Relaxed surfaces of WMo3Se8 (P-6m2)

Miller indices refer to the conventional cell with roughly a = 3.3 Å, c = 29.4 Å. A slab's termination, or an adsorbate's site, needn't be the most stable one. Unless it was free, the lattice is the bulk crystal's, which may come from another functional.

A (0001) slab (3 Mo, 8 Se and 1 W atoms), relaxed in r2SCAN+rVV10 with the first 6 atoms held:
12
Lattice="3.3018 0 0 -1.6509 2.8595 0 0 0 37.6644" pbc="T T F"
Se 0 1.906 13.885
Mo 0 0 15.562
Se 0 1.906 17.239
Se 0 0 20.4
Mo 0 1.906 22.077
Se 0 0 23.754
Se 0 0 7.324
Mo 0 1.906 8.981
Se 0 0 10.64
Se 0 1.906 27.002
W 0 0 28.667
Se 0 1.906 30.33

A (0001) slab (6 Mo, 16 Se and 2 W atoms), relaxed in r2SCAN+rVV10 with the first 12 atoms held:
24
Lattice="3.3018 0 0 -1.6509 2.8595 0 0 0 63.7576" pbc="T T F"
Se 0 0 20.4
Mo 0 1.906 22.077
Se 0 0 23.754
Se 0 1.906 26.923
W 0 0 28.609
Se 0 1.906 30.294
Se 0 0 33.463
Mo 0 1.906 35.14
Se 0 0 36.817
Se 0 1.906 39.978
Mo 0 0 41.655
Se 0 1.906 43.332
Se 0 0 7.3
Mo 0 1.906 8.957
Se 0 0 10.617
Se 0 1.906 13.856
Mo 0 0 15.514
Se 0 1.906 17.173
Se 0 0 46.561
Mo 0 1.906 48.22
Se 0 0 49.878
Se 0 1.906 53.124
W 0 0 54.789
Se 0 1.906 56.453
